Relaxed structures from a DFT study of one Ag atom on free-standing pristine monolayer 1H-WSe2

They can include metastable forms and reference structures, such as a clean host or a free molecule. Learned potentials proposed many of the starting structures, and made any amorphous part.

A slab (1 Ag, 54 Se and 27 W atoms, net moment 1 μB), relaxed in r2SCAN+rVV10:
82
Lattice="14.8463 8.5715 0 -14.8463 8.5715 0 0 0 17" pbc="T T F"
Se -6.6 3.81 5.744
Se -3.301 3.81 5.745
Se 3.299 3.811 5.745
Se 6.599 3.811 5.744
Se -8.253 6.668 5.746
Se -4.951 6.667 5.743
Se -1.649 6.663 5.746
Se 1.649 6.664 5.746
Se 4.949 6.668 5.743
Se 8.25 6.668 5.747
Se -9.897 9.524 5.744
Se -6.599 9.524 5.743
Se -3.301 9.522 5.742
Se -0.001 9.522 5.744
Se 3.299 9.523 5.743
Se 6.597 9.524 5.743
Se 9.895 9.523 5.744
Se -4.947 12.383 5.747
Se -1.651 12.379 5.744
Se 1.65 12.38 5.744
Se 4.945 12.383 5.747
Se -1.647 0.95 5.756
Se 1.645 0.951 5.755
Se -0.001 3.804 5.754
Se -11.554 6.67 5.754
Se 11.552 6.67 5.754
Se -0.001 15.241 5.756
W -3.307 1.909 7.407
W -0.001 1.903 7.428
W 3.305 1.909 7.407
W -8.249 4.762 7.411
W -4.951 4.764 7.41
W -1.652 4.76 7.415
W 1.65 4.761 7.415
W 4.95 4.765 7.41
W 8.248 4.762 7.411
W -13.2 7.621 7.428
W -9.899 7.622 7.415
W -6.599 7.619 7.41
W -3.301 7.619 7.409
W 0 7.618 7.411
W 3.299 7.619 7.41
W 6.598 7.62 7.41
W 9.898 7.621 7.415
W 13.198 7.62 7.428
W -8.246 10.477 7.41
W -4.949 10.475 7.41
W -1.652 10.473 7.409
W 1.65 10.474 7.41
W 4.948 10.476 7.41
W 8.245 10.476 7.41
W -3.298 13.333 7.415
W -0.001 13.324 7.407
W 3.295 13.333 7.415
Se -1.654 0.955 9.094
Se 1.652 0.954 9.094
Se -6.6 3.81 9.076
Se -3.305 3.811 9.079
Se -0.001 3.814 9.088
Se 3.303 3.812 9.078
Se 6.598 3.81 9.076
Se -11.544 6.665 9.087
Se -8.247 6.667 9.077
Se -4.95 6.668 9.076
Se -1.651 6.667 9.077
Se 1.65 6.668 9.077
Se 4.949 6.668 9.077
Se 8.246 6.667 9.078
Se 11.542 6.664 9.088
Se -9.894 9.527 9.079
Se -6.599 9.524 9.076
Se -3.301 9.522 9.076
Se -0.001 9.523 9.076
Se 3.299 9.523 9.076
Se 6.597 9.524 9.077
Se 9.892 9.527 9.079
Se -4.95 12.379 9.077
Se -1.65 12.375 9.078
Se 1.648 12.376 9.079
Se 4.949 12.38 9.077
Se -0.001 15.234 9.094
Ag -14.845 8.57 11.258

A slab (1 Ag, 54 Se and 27 W atoms, net moment 1 μB), relaxed in r2SCAN+rVV10:
82
Lattice="14.8463 8.5715 0 -14.8463 8.5715 0 0 0 17" pbc="T T F"
Se -1.648 0.954 5.748
Se 1.646 0.954 5.748
Se -6.601 3.811 5.742
Se -3.301 3.81 5.745
Se -0.001 3.807 5.748
Se 3.3 3.81 5.745
Se 6.599 3.811 5.742
Se -8.252 6.668 5.743
Se -4.951 6.667 5.742
Se -1.652 6.663 5.745
Se 1.65 6.663 5.745
Se 4.95 6.667 5.742
Se 8.25 6.668 5.743
Se 11.55 6.667 5.745
Se -9.901 9.527 5.745
Se -6.6 9.524 5.742
Se -3.3 9.523 5.742
Se -0.001 9.52 5.743
Se 3.298 9.523 5.742
Se 6.598 9.524 5.742
Se 9.899 9.527 5.745
Se -4.949 12.381 5.742
Se -1.65 12.379 5.742
Se 1.648 12.379 5.742
Se 4.947 12.381 5.742
Se -0.001 15.236 5.745
Se 3.295 15.238 5.745
W -3.301 1.908 7.411
W -0.001 1.905 7.416
W 3.299 1.908 7.411
W -8.251 4.763 7.408
W -4.953 4.764 7.409
W -1.654 4.761 7.411
W 1.652 4.761 7.411
W 4.951 4.764 7.409
W 8.249 4.762 7.408
W -9.901 7.62 7.41
W -6.601 7.62 7.408
W -3.302 7.619 7.409
W -0.001 7.616 7.41
W 3.3 7.619 7.409
W 6.599 7.62 7.408
W 9.899 7.62 7.41
W -8.248 10.478 7.409
W -4.95 10.476 7.408
W -1.651 10.474 7.408
W 1.649 10.474 7.408
W 4.948 10.476 7.408
W 8.246 10.478 7.409
W -3.299 13.331 7.409
W -0.001 13.329 7.409
W 3.297 13.331 7.409
W -1.648 16.188 7.411
W 1.646 16.188 7.411
Se -6.602 3.811 9.075
Se -3.306 3.813 9.08
Se -0.001 3.815 9.087
Se 3.304 3.813 9.08
Se 6.6 3.811 9.075
Se -8.25 6.667 9.074
Se -4.952 6.668 9.075
Se -1.653 6.668 9.076
Se 1.651 6.668 9.076
Se 4.951 6.668 9.075
Se 8.248 6.667 9.074
Se -13.193 9.521 9.087
Se -9.896 9.525 9.076
Se -6.599 9.524 9.074
Se -3.301 9.524 9.074
Se -0.001 9.522 9.074
Se 3.299 9.524 9.074
Se 6.597 9.524 9.074
Se 9.894 9.525 9.076
Se 13.191 9.521 9.087
Se -4.949 12.38 9.074
Se -1.651 12.378 9.075
Se 1.649 12.378 9.075
Se 4.948 12.38 9.074
Se -3.301 15.235 9.076
Se -0.001 15.232 9.08
Se 3.299 15.235 9.076
Ag 0.001 1.906 11.258

A slab (1 Ag, 54 Se and 27 W atoms, net moment 1 μB), relaxed in r2SCAN+rVV10:
82
Lattice="14.8463 8.5715 0 -14.8463 8.5715 0 0 0 17" pbc="T T F"
Se -3.303 3.787 5.748
Se -4.953 6.646 5.748
Se -1.653 6.645 5.748
Se 4.95 6.645 5.748
Se 8.25 6.646 5.748
Se -3.302 9.502 5.747
Se 6.599 9.502 5.747
Se -8.247 12.359 5.748
Se -4.948 12.359 5.747
Se -1.651 12.356 5.747
Se 1.649 12.354 5.748
Se 4.948 12.356 5.747
Se 8.245 12.359 5.747
Se -0.001 15.213 5.748
Se 3.298 15.213 5.748
Se 0.002 3.785 5.758
Se 3.295 3.785 5.758
Se -8.253 6.646 5.751
Se 1.648 6.637 5.757
Se -13.198 9.504 5.758
Se -9.905 9.504 5.757
Se -6.603 9.503 5.75
Se -0.001 9.496 5.75
Se 3.298 9.496 5.75
Se 9.9 9.503 5.75
Se 13.201 9.504 5.757
Se -3.296 15.218 5.751
W 0.001 1.883 7.43
W -4.953 4.74 7.414
W -1.658 4.743 7.41
W 1.649 4.736 7.43
W 4.955 4.743 7.41
W -9.903 7.596 7.418
W -6.602 7.598 7.415
W -3.303 7.598 7.414
W -0.003 7.593 7.419
W 3.3 7.593 7.419
W 6.6 7.598 7.414
W 9.899 7.597 7.415
W -11.551 10.455 7.43
W -8.251 10.456 7.418
W -4.951 10.454 7.414
W -1.651 10.452 7.414
W 1.649 10.45 7.415
W 4.948 10.452 7.414
W 8.248 10.454 7.414
W 11.548 10.456 7.419
W -6.596 13.312 7.414
W -3.299 13.31 7.414
W -0.002 13.307 7.414
W 3.299 13.307 7.414
W 6.596 13.31 7.414
W -1.647 16.168 7.419
W 1.648 16.159 7.41
Se -3.305 3.791 9.082
Se -0.004 3.788 9.096
Se 3.302 3.788 9.096
Se -8.25 6.643 9.081
Se -4.953 6.645 9.08
Se -1.657 6.645 9.082
Se 1.649 6.646 9.091
Se 4.954 6.645 9.082
Se 8.249 6.645 9.08
Se -13.198 9.496 9.096
Se -9.896 9.499 9.091
Se -6.6 9.502 9.081
Se -3.302 9.502 9.08
Se -0.002 9.5 9.081
Se 3.299 9.5 9.081
Se 6.599 9.502 9.08
Se 9.896 9.502 9.081
Se 13.193 9.499 9.091
Se -8.245 12.362 9.082
Se -4.948 12.359 9.08
Se -1.651 12.356 9.08
Se 1.648 12.355 9.08
Se 4.948 12.356 9.08
Se 8.245 12.359 9.08
Se -3.299 15.215 9.081
Se 0 15.209 9.082
Se 3.297 15.209 9.082
Ag 1.649 2.829 11.253

A slab (54 Se and 27 W atoms), relaxed in r2SCAN+rVV10:
81
Lattice="14.8463 8.5715 0 -14.8463 8.5715 0 0 0 17" pbc="T T F"
Se -1.65 0.952 6.835
Se 1.648 0.953 6.835
Se -6.6 3.81 6.834
Se -3.3 3.809 6.834
Se -0.001 3.809 6.834
Se 3.299 3.809 6.835
Se 6.598 3.81 6.834
Se -11.549 6.667 6.835
Se -8.25 6.667 6.834
Se -4.95 6.666 6.834
Se -1.65 6.666 6.834
Se 1.649 6.667 6.834
Se 4.948 6.667 6.834
Se 8.247 6.667 6.834
Se 11.547 6.667 6.834
Se -9.899 9.525 6.834
Se -6.6 9.524 6.834
Se -3.3 9.523 6.833
Se -0.001 9.523 6.834
Se 3.298 9.524 6.834
Se 6.598 9.524 6.834
Se 9.897 9.524 6.834
Se -4.949 12.381 6.834
Se -1.65 12.381 6.834
Se 1.648 12.381 6.834
Se 4.947 12.381 6.834
Se -0.001 15.238 6.835
W -3.3 1.905 8.501
W -0.001 1.905 8.501
W 3.298 1.904 8.501
W -8.249 4.762 8.5
W -4.95 4.761 8.5
W -1.651 4.761 8.5
W 1.649 4.762 8.5
W 4.949 4.763 8.5
W 8.248 4.762 8.5
W -13.198 7.62 8.501
W -9.898 7.62 8.5
W -6.6 7.619 8.5
W -3.3 7.618 8.5
W -0.001 7.618 8.5
W 3.298 7.619 8.5
W 6.598 7.62 8.5
W 9.897 7.619 8.5
W 13.196 7.619 8.501
W -8.249 10.477 8.5
W -4.949 10.476 8.5
W -1.651 10.475 8.5
W 1.649 10.476 8.5
W 4.948 10.476 8.5
W 8.247 10.477 8.5
W -3.3 13.333 8.5
W -0.001 13.333 8.5
W 3.298 13.333 8.5
Se -1.65 0.953 10.166
Se 1.648 0.952 10.167
Se -6.6 3.81 10.166
Se -3.301 3.809 10.166
Se -0.001 3.81 10.167
Se 3.299 3.81 10.166
Se 6.598 3.81 10.166
Se -11.548 6.667 10.166
Se -8.249 6.667 10.166
Se -4.95 6.667 10.166
Se -1.651 6.666 10.166
Se 1.649 6.667 10.166
Se 4.949 6.667 10.166
Se 8.247 6.667 10.166
Se 11.546 6.666 10.166
Se -9.898 9.525 10.166
Se -6.6 9.524 10.165
Se -3.3 9.523 10.166
Se -0.001 9.523 10.165
Se 3.298 9.524 10.166
Se 6.598 9.525 10.166
Se 9.896 9.524 10.166
Se -4.949 12.381 10.166
Se -1.651 12.38 10.166
Se 1.649 12.38 10.167
Se 4.948 12.381 10.166
Se -0.001 15.238 10.167
